Relaxed surfaces of Fe12Si8GeTe3 (P4mm)

Miller indices refer to the conventional cell with roughly a = 5.5 Å, c = 11.9 Å. A slab's termination, or an adsorbate's site, needn't be the most stable one. Unless it was free, the lattice is the bulk crystal's, which may come from another functional.

A (001) slab (24 Fe, 2 Ge, 16 Si and 6 Te atoms), relaxed in r2SCAN with the first 28 atoms held:
48
Lattice="5.3107 0 0 0 5.489 0 0 0 35.6865" pbc="T T F"
Fe 1.332 1.363 11.766
Fe 3.978 1.363 11.766
Fe 1.332 4.126 11.766
Fe 3.978 4.126 11.766
Si 2.655 0 13.11
Si 0 2.744 13.098
Si 0 0 13.207
Si 2.655 2.744 13.204
Fe 1.325 1.375 14.637
Fe 3.985 1.375 14.637
Fe 1.325 4.114 14.637
Fe 3.985 4.114 14.637
Te 2.655 0 16.425
Te 0 2.744 16.438
Te 2.655 2.744 19.248
Ge 0 0 19.445
Fe 1.265 1.403 21.008
Fe 4.045 1.403 21.008
Fe 1.265 4.086 21.008
Fe 4.045 4.086 21.008
Si 2.655 0 22.388
Si 0 0 22.529
Si 0 2.744 22.538
Si 2.655 2.744 22.538
Fe 1.332 1.363 23.885
Fe 3.978 1.363 23.885
Fe 1.332 4.126 23.885
Fe 3.978 4.126 23.885
Te 2.655 2.737 7.118
Ge 0 0.003 7.359
Fe 1.272 1.411 8.897
Fe 4.039 1.411 8.897
Fe 1.272 4.078 8.891
Fe 4.039 4.078 8.891
Si 2.655 5.487 10.27
Si 0 2.746 10.423
Si 2.655 2.745 10.427
Si 0 5.487 10.407
Si 2.655 0.001 25.227
Si 0 2.746 25.216
Si 2.655 2.743 25.324
Si 0 5.487 25.324
Fe 1.318 1.378 26.75
Fe 3.993 1.378 26.75
Fe 1.329 4.119 26.751
Fe 3.982 4.119 26.751
Te 2.655 0.012 28.534
Te 0 2.755 28.55
